Relaxed point defects in AgY4Se3 (R-3m)

Each is one defect in a periodic cell, named by the atoms that it adds and removes. Nearby atoms may have rearranged, and its site needn't be the most stable one. Unless it was free, the lattice is the bulk crystal's, which may come from another functional.

One Y vacancy (Ag7Se21Y27), relaxed in r2SCAN:
55
Lattice="-2.02 10.4961 0 -8.0799 -6.9974 0 2.02 1.1662 13.9159" pbc="T T T"
Ag -8.075 -6.993 0.008
Ag -6.082 -3.493 0.001
Ag -8.066 0.01 0.001
Ag -4.037 -0.016 -0.001
Ag -6.063 3.477 0.004
Ag -1.998 3.508 0.004
Ag -4.059 7.007 0.004
Y -6.058 -1.166 1.844
Y -4.013 2.324 1.837
Y -6.084 5.814 1.838
Y -2.022 5.86 1.837
Y -8.08 -4.676 1.882
Y -2.007 -1.159 1.878
Y -8.087 2.338 1.881
Se -8.079 -2.324 3.597
Se -4.045 -2.335 3.596
Se -6.053 1.162 3.598
Se -2.001 1.157 3.625
Se -8.099 4.654 3.626
Se -4.039 4.665 3.596
Se -2.02 8.187 3.625
Y -6.065 -3.534 5.242
Y -8.11 0.021 5.243
Y -4.006 0.013 5.243
Y -6.087 3.5 5.236
Y -2.007 3.477 5.238
Y -4.025 7.02 5.237
Se -6.06 -1.166 6.945
Se -2.016 -1.169 6.955
Se -8.081 2.338 6.954
Se -4.048 2.336 6.953
Se -0.003 2.33 6.953
Se -6.053 5.836 6.953
Se -2.019 5.822 6.955
Y -2.009 1.156 8.64
Y -8.094 4.664 8.642
Y -2.014 8.178 8.64
Y -4.051 -2.337 8.672
Y -6.056 1.159 8.672
Y -4.043 4.663 8.667
Y 0.009 4.673 8.672
Se -6.066 -3.509 10.328
Se -4.028 -0.001 10.314
Se 0 -0.001 10.323
Se -6.067 3.499 10.318
Se -2.015 3.495 10.314
Se -4.034 6.998 10.314
Se -0.01 7.008 10.324
Y -6.059 -1.158 12.061
Y -2.031 -1.172 12.069
Y -4.04 2.331 12.07
Y -0.005 2.335 12.079
Y -6.05 5.833 12.08
Y -2.023 5.823 12.087
Y -0.001 9.328 12.082
